Relaxed surfaces of Li2Si4O9 (Ccc2)

Miller indices refer to the conventional cell with roughly a = 6.1 Å, b = 24.6 Å, c = 4.9 Å. A slab's termination, or an adsorbate's site, needn't be the most stable one. Unless it was free, the lattice is the bulk crystal's, which may come from another functional.

A (010) slab (4 Li, 18 O and 8 Si atoms), relaxed in r2SCAN:
30
Lattice="4.8654 0 0 0 6.1226 0 0 0 24.7021" pbc="T T F"
Li 2.504 0.781 7.26
Li 0.072 5.341 7.26
O 4.348 0.963 7.36
O 1.915 5.16 7.36
O 1.598 2.53 7.828
O 4.03 3.593 7.828
Si 0.009 2.203 8.175
Si 2.442 3.92 8.175
O 4.76 2.003 9.787
O 2.327 4.119 9.787
O 1.796 0.443 10.722
O 4.228 5.68 10.722
Si 0.255 0.898 10.901
Si 2.688 5.224 10.901
O 4.855 1.531 12.351
O 2.422 4.592 12.351
Si 0.255 2.163 13.802
Si 2.688 3.96 13.802
O 1.796 2.618 13.981
O 4.228 3.504 13.981
O 4.76 1.058 14.915
O 2.327 5.065 14.915
Si 0.009 0.858 16.527
Si 2.442 5.264 16.527
O 1.598 0.532 16.874
O 4.03 5.591 16.874
O 4.348 2.098 17.343
O 1.915 4.024 17.343
Li 2.504 2.28 17.442
Li 0.072 3.842 17.442

A (111) slab (12 Li, 54 O and 24 Si atoms), relaxed in r2SCAN with the first 30 atoms held:
90
Lattice="7.8204 0 0 -2.3967 12.4811 0 0 0 24.8702" pbc="T T F"
O 2.67 6.038 10.795
Li 4.823 9.812 10.841
O 5.216 11.749 10.82
O -1.155 8.93 11.067
Si 3.316 0.131 11.254
O 3.63 1.7 11.526
O 2.153 11.647 11.486
Li 1.934 9.688 11.642
Si 7.096 2.821 11.844
O 0.338 1.625 12.011
Si 0.437 0.006 12.064
O -0.027 4.213 12.233
O 3.884 4.213 12.233
O -0.345 12.159 12.217
Si 3.186 5.657 12.282
O -0.28 6.822 12.317
O 3.702 9.354 12.377
Si -0.594 8.4 12.531
Si 4.208 2.697 12.647
O 5.814 2.526 12.78
O 4.248 6.747 12.802
O 0.64 9.251 13.043
Li 3.31 11.194 12.981
Si 0.298 5.533 13.085
O 1.903 5.657 13.264
Si 4.347 8.275 13.341
O 5.152 11.967 13.463
O 5.962 8.541 13.585
Li 0.42 11.071 13.783
O 3.553 2.326 14.076
Li 0.253 10.409 7.085
O 0.292 12.282 7.055
O 5.522 7.277 7.315
O 1.834 9.657 7.414
O 6.454 2.376 7.769
Li 5.156 9.066 7.817
O 5.184 12.348 7.819
Si 6.39 0.792 7.948
O 3.26 2.181 8.21
Si 3.333 0.484 8.259
O 6.669 4.92 8.284
O 4.986 0.304 8.505
Si 2.404 3.437 8.497
O 3.093 4.818 8.524
Si 6.134 6.488 8.498
O 2.709 7.405 8.544
O -1.018 9.79 8.59
Si 2.42 9.04 8.711
O 0.878 3.293 8.762
Si 7.054 3.492 8.8
Li -1.53 11.522 9.076
O -0.424 7.206 9.239
O 3.752 9.692 9.339
Si 3.395 6.251 9.354
Si -0.331 8.787 9.604
O 2.705 0.107 9.729
O 4.966 6.252 9.674
O 1.244 9.08 9.961
Li 3.436 11.439 10.004
O 6.621 3.001 10.287
Li 1.899 9.375 14.403
O 2.201 11.222 14.509
O -0.337 5.429 14.603
O 3.612 8.257 14.849
Si -2.076 12.111 15.008
O 0.6 1.199 15.226
O -0.812 11.166 15.271
Li -1.225 9.33 15.458
Si 3.937 2.077 15.625
O 5.111 1.019 15.796
Si 2.852 11.854 15.839
O 4.49 11.589 15.909
O 1.104 3.622 15.962
Si 0.251 4.923 16.034
O 4.496 3.605 16.081
O 0.575 8.78 16.068
O 4.578 6.291 16.286
Si 4.22 7.926 16.345
Si 5.254 4.897 16.407
O 2.721 1.746 16.581
Si 1.08 2.031 16.569
Li 0.562 10.822 16.606
O 1.091 6.147 16.73
Si 1.434 7.68 16.697
O 5.321 8.887 16.857
O 6.713 4.832 16.967
O 2.337 11.108 17.148
O 2.871 7.931 17.309
Li 4.205 10.544 17.501
O 0.304 1.838 17.874

A (100) slab (16 Li, 72 O and 32 Si atoms), relaxed in r2SCAN:
120
Lattice="4.8654 0 0 0 24.6698 0 0 0 25.3507" pbc="T T F"
O 4.126 4.019 6.7
O 1.694 20.65 6.7
Li 4.68 0.8 7.351
O 4.428 10.403 7.438
O 1.995 14.266 7.438
Li 2.248 23.869 7.351
O 1.68 0.987 7.522
Si 2.947 4.486 7.533
Si 0.515 20.184 7.533
O 4.113 23.683 7.522
O 2.481 6.006 7.757
O 0.048 18.664 7.757
O 2.362 8.67 7.896
O 4.794 16 7.896
Si 3.017 10.143 7.976
Si 0.584 14.527 7.976
O 2.032 3.525 8.421
O 4.465 21.145 8.421
Si 2.175 1.899 8.694
Si 2.714 7.303 8.689
Li 0.366 11.508 8.711
Li 2.799 13.162 8.711
Si 0.281 17.366 8.689
Si 4.608 22.77 8.694
O 2.22 11.21 8.802
O 4.652 13.46 8.802
O 3.761 1.622 9.067
O 4.259 7.368 9.142
O 1.826 17.302 9.142
O 1.329 23.047 9.067
O 1.821 7.212 10.035
O 4.254 17.458 10.035
O 1.339 1.656 10.105
O 3.772 23.014 10.105
Si 4.616 1.942 10.437
Si 2.183 22.727 10.437
Si 0.278 7.344 10.494
Si 2.711 17.325 10.494
Li 2.72 11.548 10.639
Li 0.287 13.121 10.639
O 4.465 3.559 10.651
O 4.649 11.266 10.686
O 2.216 13.403 10.686
O 2.032 21.111 10.651
O 4.707 6.085 11.387
O 0.042 8.678 11.355
O 2.474 15.991 11.355
O 2.274 18.585 11.387
O 4.148 1.071 11.675
O 1.716 23.599 11.675
Li 2.201 0.86 11.798
Si 0.06 4.553 11.828
Si 0.258 10.227 11.78
Si 2.69 14.443 11.78
Si 2.493 20.116 11.828
Li 4.633 23.81 11.798
O 1.611 4.284 12.19
O 1.855 10.444 12.152
O 4.288 14.225 12.152
O 4.044 20.386 12.19
O 4.044 4.284 13.161
O 4.288 10.444 13.199
O 1.855 14.225 13.199
O 1.611 20.386 13.161
Si 2.493 4.553 13.523
Si 0.06 20.116 13.523
Li 4.633 0.86 13.552
Si 2.69 10.227 13.571
Si 0.258 14.443 13.571
Li 2.201 23.81 13.552
O 1.716 1.071 13.676
O 4.148 23.599 13.676
O 2.274 6.085 13.964
O 2.474 8.678 13.995
O 0.042 15.991 13.995
O 4.707 18.585 13.964
O 2.032 3.559 14.7
O 2.216 11.266 14.664
Li 0.287 11.548 14.711
Li 2.72 13.121 14.711
O 4.649 13.403 14.664
O 4.465 21.111 14.7
Si 2.183 1.942 14.914
Si 2.711 7.344 14.857
Si 0.278 17.325 14.857
Si 4.616 22.727 14.914
O 3.772 1.656 15.246
O 1.339 23.014 15.246
O 4.254 7.212 15.316
O 1.821 17.458 15.316
O 1.826 7.368 16.208
O 4.259 17.302 16.208
O 1.329 1.622 16.284
O 3.761 23.047 16.284
O 4.652 11.21 16.549
O 2.22 13.46 16.549
Li 2.799 11.508 16.64
Li 0.366 13.162 16.64
Si 4.608 1.899 16.657
Si 0.281 7.303 16.661
Si 2.714 17.366 16.661
Si 2.175 22.77 16.657
O 4.465 3.525 16.93
O 2.032 21.145 16.93
Si 0.584 10.143 17.374
Si 3.017 14.527 17.374
O 4.794 8.67 17.454
O 2.362 16 17.454
O 0.048 6.006 17.593
O 2.481 18.664 17.593
O 4.113 0.987 17.829
Si 0.515 4.486 17.818
Si 2.947 20.184 17.818
O 1.68 23.683 17.829
O 1.995 10.403 17.912
O 4.428 14.266 17.912
Li 2.248 0.8 18
Li 4.68 23.869 18
O 1.694 4.019 18.651
O 4.126 20.65 18.651

A (111) slab (12 Li, 54 O and 24 Si atoms), relaxed in r2SCAN with the first 32 atoms held:
90
Lattice="7.8204 0 0 -2.3967 12.4811 0 0 0 25.156" pbc="T T F"
O 4.196 9.704 10.597
Li -1.346 12.233 10.795
O 1.787 3.488 11.087
O 5.697 6.619 11.571
Li 0.03 10.393 11.617
O 0.422 12.331 11.596
O 1.872 9.511 11.843
Si 6.343 0.712 12.03
O 6.657 2.281 12.302
O 5.18 12.228 12.262
Li 4.961 10.27 12.418
Si 2.303 3.402 12.62
Si 3.464 0.587 12.84
O 3.365 2.206 12.787
O 5.079 0.26 12.993
O -0.91 4.794 13.009
O 3 4.794 13.009
Si 6.213 6.239 13.058
O 2.747 7.403 13.093
O -1.091 9.935 13.153
Si 2.433 8.981 13.307
Si -0.585 3.278 13.423
O 1.02 3.107 13.556
O -0.545 7.329 13.578
O 3.667 9.832 13.819
Li -1.484 11.776 13.758
Si 3.325 6.115 13.861
O 4.93 6.238 14.04
Si -0.446 8.856 14.117
O 2.755 0.067 14.239
O 1.169 9.123 14.362
Li 3.447 11.652 14.559
Li 5.035 2.015 6.798
O 4.869 3.691 7.341
O 0.833 7.528 7.819
O 5.817 0.703 7.87
Li 3.363 11.221 7.973
O 4.947 10.342 8.127
O 2.721 0.228 8.519
O 1.929 2.877 8.566
Si 1.681 1.335 8.727
Li 0.181 10.626 8.694
Si 5.308 4.036 8.801
O 5.939 5.483 9.147
Si 6.453 1.344 9.153
O 1.963 5.423 9.174
Si 1.326 6.934 9.2
O 0.268 0.934 9.331
O 6.438 2.939 9.327
O 5.756 8.071 9.337
O 1.961 10.514 9.372
Si 5.442 9.665 9.468
Si 2.452 4.008 9.67
O 4.034 3.863 9.864
O 2.476 7.877 9.871
Si 6.312 6.754 10.045
Li 1.617 12.267 9.957
O -1.117 10.437 10.117
O 0.094 6.838 10.284
Si 2.609 9.418 10.328
O 5.765 0.66 10.498
O 6.569 2.94 14.899
Li 4.949 9.93 15.181
O 5.233 11.769 15.277
O 2.703 6.026 15.374
O -1.134 8.86 15.638
Si 0.847 12.48 15.809
O 2.181 11.669 16.03
Li 1.951 9.713 16.145
O 3.533 1.653 16.153
Si 7.252 2.728 16.369
O 0.452 1.554 16.508
Si 4.458 2.77 16.67
O -0.382 12.039 16.723
Si -2.019 12.351 16.672
O 0.09 4.12 16.834
O 3.906 4.219 16.849
O 3.789 9.337 16.765
Si 3.162 5.684 16.861
O -0.364 6.707 16.897
Si -0.418 8.368 17.071
O 5.876 2.5 17.286
Si 4.662 8.271 17.435
Li 3.444 11.245 17.438
O 4.247 6.733 17.463
O 0.925 8.999 17.472
Si 0.313 5.477 17.664
O 1.923 5.63 17.878
O 4.996 11.946 17.944
O 6.074 8.522 18.09

A (001) slab (12 Li, 54 O and 24 Si atoms), relaxed in r2SCAN with the first 39 atoms held:
90
Lattice="6.1226 0 0 3.0613 12.3349 0 0 0 28.8444" pbc="T T F"
O 2.544 1.683 11.895
O 6.64 10.651 11.895
O 6.6 4.583 12.084
O 2.584 7.751 12.084
O 5.133 1.065 12.27
O 4.051 11.27 12.27
O 4.198 3.576 12.57
O 4.986 8.759 12.57
Si 3.934 1.984 12.743
O 4.592 6.167 12.659
Si 5.25 10.351 12.743
Li 0.879 0.846 12.761
Li 8.305 11.489 12.761
Si 5.245 4.732 12.958
Si 3.939 7.603 12.958
O 3.579 1.683 14.328
O 5.605 10.651 14.328
O 5.645 4.583 14.516
O 3.538 7.751 14.516
O 0.989 1.065 14.702
O 8.195 11.27 14.702
O 1.925 3.576 15.002
O 7.259 8.759 15.002
O 1.531 6.167 15.092
Li 5.244 0.846 15.194
Si 2.189 1.984 15.176
Si 6.995 10.351 15.176
Li 3.94 11.489 15.194
Si 7 4.732 15.391
Si 2.183 7.603 15.391
O 2.544 1.683 16.761
O 6.64 10.651 16.761
O 6.6 4.583 16.949
O 2.584 7.751 16.949
O 5.133 1.065 17.135
O 4.051 11.27 17.135
O 4.198 3.576 17.435
O 4.986 8.759 17.435
O 4.592 6.167 17.524
O 2.403 1.737 7.116
O 6.781 10.598 7.116
Li 0.876 0.855 7.426
Li 8.308 11.48 7.426
O 5.143 1.051 7.538
O 4.205 3.54 7.547
O 4.979 8.795 7.547
O 4.041 11.284 7.538
Si 3.796 1.803 7.776
Si 5.388 10.532 7.776
O 4.592 6.167 7.918
Si 4.832 4.651 8.368
Si 4.352 7.684 8.368
O 3.641 1.777 9.489
O 5.543 10.558 9.489
O 5.71 4.55 9.649
O 3.474 7.785 9.649
Li 5.265 0.81 9.94
O 0.982 1.113 9.882
O 8.201 11.222 9.882
Li 3.919 11.525 9.94
O 2.022 3.614 10.15
O 7.162 8.721 10.15
O 1.531 6.167 10.216
Si 2.231 1.954 10.275
Si 6.953 10.381 10.275
Si 7.082 4.701 10.559
Si 2.102 7.634 10.559
Li 0.886 0.878 17.449
Li 8.297 11.457 17.449
Si 3.921 2.004 17.598
Si 5.263 10.331 17.598
Si 5.25 4.736 17.819
Si 3.934 7.599 17.819
O 1.965 3.795 18.755
O 7.218 8.54 18.755
O 3.5 1.783 19.231
O 5.684 10.552 19.231
O 5.708 4.651 19.397
O 3.476 7.684 19.397
O 0.956 1.193 19.46
O 8.228 11.142 19.46
Li 5.165 0.762 19.645
Li 4.019 11.573 19.645
Si 1.984 2.403 19.662
Si 7.2 9.931 19.662
Si 7.259 4.623 19.908
Si 1.925 7.711 19.908
O 1.531 6.167 20.276
O 1.507 3.383 20.981
O 7.677 8.952 20.981

A (221) slab (20 Li, 90 O and 40 Si atoms), relaxed in r2SCAN with the first 65 atoms held:
150
Lattice="11.4968 0 0 -1.6303 12.6041 0 0 0 28.0267" pbc="T T F"
O 7.814 4.444 11.334
O -0.438 9.006 11.429
O 4.742 9.652 11.361
Si 7.908 2.893 11.736
O 7.855 9.574 11.732
O 5.681 5.974 11.755
Si 10.902 2.854 11.922
O 8.099 6.921 12.147
Li 4.385 11.45 12.101
O 3.113 5.874 12.233
O 0.292 1.583 12.35
Li 7.38 11.41 12.29
Si -1.344 12.564 12.331
O 9.37 2.608 12.372
Si 1.644 12.527 12.508
O 0.006 4.178 12.602
O 6.803 2.507 12.849
O -0.128 6.792 12.762
Si 8.093 8.414 12.783
O 3.561 1.454 12.964
Si -0.415 8.377 12.96
Li 2.326 9.527 13.021
O 0.113 12.121 12.979
O 2.683 11.47 13.067
Li 5.321 9.487 13.209
O 5.796 11.393 13.438
O 9 12.035 13.389
Si 0.1 5.436 13.594
O 9.551 8.56 13.554
Si 3.095 5.397 13.78
O 3.696 3.911 13.87
O 0.624 9.12 13.897
O 6.941 8.473 13.965
Si 3.79 2.361 14.272
O 1.563 5.442 14.291
O 3.737 9.042 14.268
Si 6.784 2.321 14.458
Li 0.267 10.917 14.637
O 3.981 6.389 14.683
O 10.492 5.341 14.768
Li 3.262 10.878 14.825
O 7.671 1.05 14.885
O 5.252 2.075 14.908
Si 6.034 12.031 14.867
Si 9.022 11.994 15.044
O 7.385 3.645 15.138
O 7.25 6.26 15.297
Si 3.975 7.882 15.319
O 2.685 1.975 15.385
O 10.94 0.921 15.5
Si 6.963 7.844 15.496
O 7.492 11.588 15.514
Li 9.704 8.994 15.557
O 10.062 10.938 15.602
Li 1.203 8.955 15.745
O 4.882 11.502 15.925
O 1.678 10.86 15.973
Si 7.479 4.903 16.13
O 5.433 8.027 16.09
Si 10.473 4.864 16.316
O -0.422 3.379 16.406
O 8.003 8.587 16.432
O 2.822 7.941 16.501
Si 11.168 1.828 16.807
O 8.941 4.909 16.827
Li 3.02 1.418 7.412
O 3.405 3.154 7.836
O 1.095 0.243 7.944
O 9.928 6.163 7.928
Si -0.123 1.231 8.042
O 0.302 2.789 7.981
O 8.187 8.041 7.991
Li -0.746 10.881 8.039
O 9.919 0.801 8.303
O 3.998 0.136 8.379
Si 7.842 9.547 8.393
Li 2.267 10.837 8.373
O 6.411 10.025 8.616
O 9.119 10.375 8.753
Si 8.719 6.791 8.879
O 3.421 9.677 8.965
Si -0.429 6.508 9.123
O 0.578 7.755 9.224
O 0.469 5.193 9.265
O 0.511 10.359 9.318
Si 3.531 3.394 9.368
Si 0.61 3.6 9.372
O 7.384 6.241 9.616
Li 8.465 12.042 9.561
Si 4.365 0.653 9.805
Li 0.108 12.119 9.788
O 4.112 4.784 9.982
O 4.469 2.23 10.096
O 2.007 3.214 10.054
O 9.81 6.958 10.113
O 4.012 7.381 10.243
Si 0.749 9.068 10.218
O 5.871 0.05 10.333
Si 7.388 0.468 10.285
O 10.907 3.048 10.331
Si 3.66 8.99 10.34
O 7.666 2.017 10.383
Li 6.272 10.04 10.477
O 6.836 12.035 10.624
Li 9.577 10.083 10.721
O 3.286 0.002 10.878
O 9.911 11.978 10.888
Si 4.201 6.008 11.012
O 2.119 8.979 11.115
Si 7.209 5.929 11.223
Si 2.661 1.706 16.985
O -0.699 8.416 17.138
Li 7.594 10.387 17.073
O -0.093 5.796 17.206
O 6.388 4.838 17.328
O 3.56 0.501 17.414
Li -0.647 10.523 17.428
O 1.11 1.57 17.471
Si 1.89 11.42 17.494
Si 4.983 11.441 17.593
O 3.329 3.054 17.729
O 9.907 1.519 17.927
O 7.334 0.318 17.963
O 3.217 5.679 17.985
Si -0.177 7.198 18.008
Li 5.445 8.556 18.004
Li 9.031 8.799 17.964
O 3.469 11.231 18.044
Si 2.861 7.381 18.093
O 6.01 10.345 18.136
Si 3.934 4.354 18.326
O 9.104 10.643 18.307
O 0.777 10.916 18.468
Si 8.296 1.413 18.579
O 7.475 2.82 18.588
O 1.308 7.386 18.627
Si 6.75 4.224 18.791
O 4.015 7.984 18.925
O 10.071 6.799 19.146
O 7.625 7.903 19.207
O 5.185 4.173 19.334
Si 8.502 6.646 19.326
O 7.774 5.232 19.58
Si 8.951 11.206 19.76
Si 10.497 1.502 19.921
Li 6.75 9.62 19.873
O 11.229 0.059 20.004
O 8.877 1.169 20.07
O -0.348 2.844 20.182
O 8.075 10.52 20.817

A (131) slab (12 Li, 54 O and 24 Si atoms), relaxed in r2SCAN with the first 30 atoms held:
90
Lattice="7.8204 0 0 0.6304 13.594 0 0 0 23.797" pbc="T T F"
Li 1.681 11.375 10.546
O 6.413 12.325 10.486
Si 2.442 2.042 10.591
O 2.117 3.614 10.613
O 6.028 3.614 10.613
O 4.047 1.841 10.672
O 4.899 8.469 10.799
Li 3.057 9.379 10.826
Si 1.42 4.988 11.061
O 3.449 11.247 11.343
O 5.774 6.098 11.416
Li 7.988 9.038 11.562
Si 6.352 4.647 11.798
O 1.787 1.29 11.862
O 2.482 5.892 11.862
O 7.957 4.715 12.004
O 8.207 10.964 11.954
Si 6.973 11.956 11.999
Si 5.46 7.554 12.059
O 1.936 8.513 12.176
Si 4.094 11.611 12.743
O 7.288 13.388 12.694
Si 2.581 7.21 12.803
O 6.694 8.23 12.787
O 5.709 11.254 12.799
O 4.196 7.398 13.112
O 3.995 13.182 13.14
O 5.697 4.165 13.193
Si 2.303 0.783 13.311
Li 1.543 10.115 13.266
O 4.924 3.774 5.847
O 2.037 0.135 6.992
Li 3.957 0.231 7.151
Si 4.941 3.874 7.35
O 2.843 6.112 7.423
O 7.754 10.233 7.488
Li 6.2 11.155 7.52
O 6.046 13.017 8.005
O 0.926 7.797 8.052
O 5.283 7.689 8.228
O 5.054 5.15 8.321
Si 4.186 6.52 8.33
Li 3.125 10.669 8.344
O 4.919 2.621 8.353
Si 2.218 13.562 8.512
Si 1.831 6.641 8.645
Si 0.535 9.301 8.602
O 4.928 10.221 8.773
O 3.248 12.442 8.996
O 0.768 12.932 8.989
Si 7.014 13.261 9.222
O 1.794 1.409 9.273
Si 5.562 8.884 9.329
O 1.799 9.858 9.423
O 3.179 7.007 9.549
O 0.966 5.682 9.643
O 7.15 8.943 9.729
O 6.448 1.172 9.85
Li 4.672 11.749 9.848
Si 5.367 2.335 9.9
Li 6.551 9.851 13.669
O 3.375 10.781 13.972
O 1.005 0.247 14.133
Si 7.232 0.345 14.076
O 2.994 2.001 14.065
O 6.646 1.814 14.338
O 1.85 6.88 14.258
Li 7.888 7.984 14.296
Si 5.991 3.296 14.548
O 8.094 10.055 14.727
O 2.559 4.435 14.88
Li 4.756 7.574 15.193
O 7.46 12.749 15.252
Si 3.104 2.961 15.391
O 7.112 4.167 15.393
O 6.591 6.902 15.365
O 4.737 3.184 15.505
Si 2.393 5.898 15.514
Si 3.532 10.807 15.619
Si 7.423 5.666 15.749
Si 8.321 11.219 15.776
O 4.785 11.864 15.926
O 2.065 11.428 16.142
O 3.88 9.376 16.158
O 3.591 6.548 16.281
O 1.004 5.872 16.458
Si 6.161 12.436 16.578
O 2.411 2.418 16.68
O 7.23 11.216 17.008
Li 3.441 8.049 17.248

A (011) slab (20 Li, 90 O and 40 Si atoms), relaxed in r2SCAN with the first 60 atoms held:
150
Lattice="6.1226 0 0 0 25.145 0 0 0 27.3524" pbc="T T F"
O 1.136 7.68 11.447
O 1.925 20.253 11.447
Si 2.183 6.471 11.605
O 2.072 10.202 11.639
Si 0.878 19.043 11.605
O 0.989 22.774 11.639
O 2.544 0.398 11.803
O 0.517 12.971 11.803
Si 0.872 9.209 11.925
Si 2.189 21.781 11.925
O 4.051 12.292 12.051
O 5.133 24.864 12.051
Li 3.94 10.321 12.164
Li 5.244 22.894 12.164
O 0.477 3.207 12.549
Li 2.182 11.982 12.491
O 2.584 15.78 12.549
Li 0.879 24.555 12.491
Si 3.934 0.529 12.693
Si 5.25 13.102 12.693
O 4.198 2.125 12.831
O 4.986 14.697 12.831
O 2.584 6.315 13.162
O 0.477 18.888 13.162
Si 5.245 3.184 13.436
O 4.592 4.65 13.42
Si 3.939 15.756 13.436
O 4.592 17.222 13.42
O 0.517 9.197 13.539
O 2.544 21.769 13.539
O 4.986 7.21 13.834
O 4.198 19.782 13.834
Si 3.939 6 13.992
O 4.051 9.731 14.026
Si 5.245 18.572 13.992
O 5.133 22.304 14.026
O 5.605 12.5 14.19
O 3.579 25.073 14.19
Si 5.25 8.738 14.312
Si 3.934 21.31 14.312
O 2.072 11.821 14.438
O 0.989 24.393 14.438
Li 2.182 9.851 14.55
Li 0.879 22.423 14.55
O 5.645 2.736 14.936
Li 3.94 11.511 14.878
O 3.538 15.309 14.936
Li 5.244 24.084 14.878
Si 2.189 0.059 15.08
Si 0.872 12.631 15.08
O 1.925 1.654 15.218
O 1.136 14.226 15.218
O 3.538 5.845 15.549
O 5.645 18.417 15.549
Si 0.878 2.713 15.823
O 1.531 4.179 15.807
Si 2.183 15.286 15.823
O 1.531 16.752 15.807
O 5.605 8.726 15.925
O 3.579 21.299 15.925
O 2.285 1.318 7.216
O 0.776 13.89 7.216
O 4.932 0.413 7.312
O 4.252 12.986 7.312
Li 0.679 0.599 7.696
Li 4.919 11.29 7.671
Li 2.383 13.172 7.696
Li 4.265 23.863 7.671
Si 3.715 1.282 7.822
Si 5.469 13.855 7.822
O 4.267 2.955 7.89
O 4.916 15.528 7.89
O 4.576 5.518 8.63
O 4.608 18.09 8.63
O 0.413 10.369 8.728
O 2.648 22.942 8.728
Si 4.837 3.965 8.889
Si 4.347 16.538 8.889
O 5.135 8.136 8.99
O 4.049 20.709 8.99
Si 4.185 6.947 9.305
O 3.965 10.554 9.265
Si 4.999 19.52 9.305
O 5.219 23.126 9.265
O 3.638 0.926 9.484
Si 5.324 9.778 9.534
O 5.545 13.498 9.484
Si 3.86 22.35 9.534
Li 2.062 10.802 9.607
Li 0.999 23.374 9.607
O 0.949 0.267 9.689
O 2.112 12.84 9.689
O 5.714 3.646 10.13
Li 3.914 12.41 10.089
O 3.47 16.218 10.13
Li 5.27 24.983 10.089
Si 2.216 0.984 10.292
Si 0.846 13.557 10.292
O 2.008 2.634 10.446
O 1.053 15.206 10.446
O 3.551 6.764 10.742
O 5.633 19.336 10.742
O 1.539 5.13 10.983
O 1.522 17.703 10.983
Si 0.955 3.63 11.089
Si 2.106 16.203 11.089
O 5.574 9.583 11.166
O 3.609 22.156 11.166
O 1.193 6.741 16.183
O 1.868 19.313 16.183
O 4.277 1.368 16.427
Si 2.208 5.506 16.427
O 2.003 9.317 16.437
O 4.907 13.94 16.427
Si 0.854 18.078 16.427
O 1.058 21.889 16.437
O 0.474 12.056 16.62
O 2.587 24.628 16.62
Si 0.874 8.244 16.714
Si 2.187 20.817 16.714
O 4.037 11.326 16.783
O 5.147 23.899 16.783
Li 3.884 9.404 16.988
Li 5.3 21.976 16.988
Li 2.139 11.081 17.139
Li 0.923 23.653 17.139
Si 5.056 12.478 17.177
Si 4.127 25.051 17.177
O 0.398 2.286 17.329
O 2.663 14.858 17.329
Si 4.957 2.038 17.772
Si 4.227 14.611 17.772
O 2.619 5.308 17.95
O 0.443 17.881 17.95
O 4.346 3.391 18.321
O 0.365 8.022 18.264
O 4.838 15.964 18.321
O 2.696 20.594 18.264
O 3.833 8.355 18.523
O 5.351 20.928 18.523
O 4.572 0.641 18.618
Si 5.041 7.426 18.629
O 4.612 13.214 18.618
Si 4.143 19.998 18.629
O 5.007 5.868 18.872
O 4.177 18.44 18.872
Si 3.746 4.752 19.012
Si 5.438 17.325 19.012
O 3.239 4.596 20.479
O 5.945 17.169 20.479

A (112) slab (20 Li, 90 O and 40 Si atoms), relaxed in r2SCAN with the first 53 atoms held:
150
Lattice="12.7091 0 0 2.9495 12.8419 0 0 0 25.3174" pbc="T T F"
Li 11.676 3.103 10.748
O 10.249 9.12 10.707
O 2.496 7.136 10.79
Si 6.279 9.933 10.794
O 11.688 6.958 10.863
Li 14.794 9.147 10.903
Si 11.731 8.594 11.109
O 3.721 12.628 11.171
O 3.007 1.105 11.359
Si 4.382 1.935 11.439
O 8.227 0.658 11.542
O 5.617 0.915 11.533
Si 1.398 1.288 11.471
O 8.376 5.819 11.533
Si 9.836 0.606 11.751
O 13.388 11.986 11.838
O 9.62 11.383 11.884
O 1.272 5.09 12.032
Si 2.453 6.142 12.113
Si 6.853 0.122 12.182
O 3.934 5.485 12.195
Li 12.099 5.603 12.353
O 6.038 10.196 12.369
Li 15.217 11.647 12.508
O 11.437 3.788 12.565
O 4.334 2.918 12.72
O 6.355 4.587 12.659
O 11.937 8.809 12.734
Si 7.905 4.967 12.827
O 2.27 9.734 12.76
O 1.021 1.637 13.041
O 8.775 3.621 12.958
Si 4.804 4.434 13.045
Li 13.151 10.446 13
O 10.213 1.458 13.115
Li 13.319 3.647 13.154
Si 10.256 3.095 13.36
O 2.247 7.129 13.422
O 4.482 8.448 13.611
Si 2.873 8.631 13.723
Si 5.856 9.278 13.691
O 6.901 0.32 13.784
O 9.702 8.001 13.794
O 7.092 8.258 13.785
Si 11.311 7.949 14.002
O 8.146 5.883 14.135
O 11.914 6.487 14.089
O 15.456 12.433 14.284
Si 0.978 0.643 14.364
Si 8.327 7.465 14.433
O 5.409 12.827 14.446
Li 10.625 0.104 14.605
O 4.563 4.697 14.621
O 8.727 4.088 7.029
O 10.38 12.353 7.183
O 7.822 11.26 7.416
O 0.985 3.196 7.59
O 3.685 2.946 7.8
Li 12.95 1.336 7.856
O 6.291 3.224 7.937
Li 11.779 3.621 7.915
O 12.091 10.181 7.949
Si 8.908 12.245 7.913
O 11.156 1.836 8.069
Si 2.33 3.719 8.102
Li 13.041 8.466 8.126
O 5.354 8.552 8.082
Li 3.586 9.233 8.102
Si 7.905 3.408 8.199
O 12.066 6.893 8.229
Si 11.402 11.542 8.176
O 2.367 7.761 8.265
O 5.368 0.832 8.438
O 3.935 12.668 8.524
O 8.493 1.954 8.627
Si 5.064 2.42 8.551
Si 9.95 1.305 8.911
O 12.514 12.527 8.881
O 2.373 5.064 8.984
Si 2.939 6.671 9.226
Si 5.734 7.536 9.227
O 9.71 6.284 9.313
O 4.54 6.412 9.338
O 7.149 6.749 9.265
O 9.89 11.423 9.278
Si 11.33 6.156 9.421
O 7.977 4.267 9.587
O 11.806 4.635 9.64
Li 13.609 10.866 9.593
O 2.854 10.517 9.746
Si 3.95 11.694 9.762
Si 8.296 5.813 9.88
O 5.442 11.037 10.022
O 4.69 2.785 10.104
Li 13.575 4.362 10.305
O 10.372 1.546 10.53
O 12.966 9.318 10.472
O 7.847 10.112 10.462
Si 9.395 10.461 10.549
O 0.854 2.516 10.643
O 5.792 8.405 10.653
Li 13.664 6.078 14.602
Li 11.711 4.777 14.688
O 13.468 4.226 14.867
O 12.828 11.225 14.878
O 7.9 11.943 14.853
O 10.377 3.413 14.988
Si 9.483 12.204 15.033
O 5.92 10.23 15.106
Li 14.636 11.085 15.147
O 11.728 8.791 15.322
O 10.24 10.865 15.33
Si 6.387 11.929 15.257
O 2.649 8.798 15.503
O 0.845 1.644 15.658
O 5.234 2.424 15.701
O 7.944 2.839 15.848
Si 11.779 10.378 15.754
Si 6.693 1.933 15.879
Si 1.197 3.24 16.043
Si 4.321 3.83 15.956
O 8.519 7.437 16.109
O 2.844 3.286 16.203
O 6.805 0.408 16.29
Si 9.484 3.283 16.362
O 13.552 6.787 16.449
O 3.52 6.436 16.744
Si 2.252 7.36 16.728
O 9.179 4.806 16.9
O 6.008 6.905 16.946
Si 5.94 10.132 16.878
O 6.214 11.732 16.88
Si 2.926 9.717 17.021
O 15.014 11.133 16.997
Li 12.106 8.131 17.094
O 5.03 4.481 17.238
Si 9.5 6.303 17.346
Si 7.344 7.611 17.342
O 4.519 9.652 17.331
O 12.042 10.288 17.312
O 10.101 2.265 17.362
O 13.116 3.606 17.387
Li 12.598 5.428 17.388
O 7.131 9.237 17.446
O 10.995 6.653 17.505
Li 11.878 2.333 17.697
Li 13.365 11.338 17.827
Si 4.778 6.028 17.897
O 2.262 8.528 17.888
O 8.371 6.912 18.389
